Relaxed crystal structures

La2CoMnO6 (C2/m), relaxed in r2SCAN+U:
{"group": "C2/m", "cell": {"a": 9.541, "b": 5.466, "c": 5.555, "beta": 125.49}, "sites": [["La", "4i", 0.2505, 0, 0.7439], ["Co", "2a", 0, 0, 0], ["Mn", "2d", 0, 0.5, 0.5], ["O", "4i", 0.2597, 0, 0.1856], ["O", "8j", 0.0406, 0.2569, 0.3011]]}

Sr2CoMnO6 (I4/mmm), relaxed in r2SCAN+U:
{"group": "I4/mmm", "cell": {"a": 5.495, "c": 7.547}, "sites": [["Sr", "4d", 0, 0.5, 0.25], ["Co", "2a", 0, 0, 0], ["Mn", "2b", 0, 0, 0.5], ["O", "4e", 0, 0, 0.2467], ["O", "8h", 0.2561, 0.2561, 0]]}

La2CoVO6 (P21/c), relaxed in r2SCAN+U:
{"group": "P2_1/n", "cell": {"a": 5.54, "b": 5.546, "c": 7.897, "beta": 89.9}, "sites": [["La", "4e", 0.9936, 0.0383, 0.2481], ["Co", "2c", 0, 0.5, 0], ["V", "2b", 0.5, 0, 0], ["O", "4e", 0.0777, 0.4843, 0.2566], ["O", "4e", 0.6971, 0.2714, 0.0408], ["O", "4e", 0.2185, 0.2059, 0.9586]]}

Ba2CoRhO6 (Fm-3m), relaxed in r2SCAN+U:
{"group": "Fm-3m", "cell": {"a": 8.041}, "sites": [["Ba", "8c", 0.25, 0.25, 0.25], ["Co", "4a", 0, 0, 0], ["Rh", "4b", 0.5, 0.5, 0.5], ["O", "24e", 0.2577, 0, 0]]}

Sr2CoRhO6 (C2/m), relaxed in r2SCAN+U:
{"group": "C2/m", "cell": {"a": 7.639, "b": 7.974, "c": 5.456, "beta": 134.12}, "sites": [["Sr", "4g", 0, 0.249, 0], ["Co", "2c", 0, 0, 0.5], ["Rh", "2d", 0, 0.5, 0.5], ["O", "4h", 0, 0.256, 0.5], ["O", "4i", 0.2114, 0, 0.4326], ["O", "4i", 0.2892, 0, 0.0105]]}
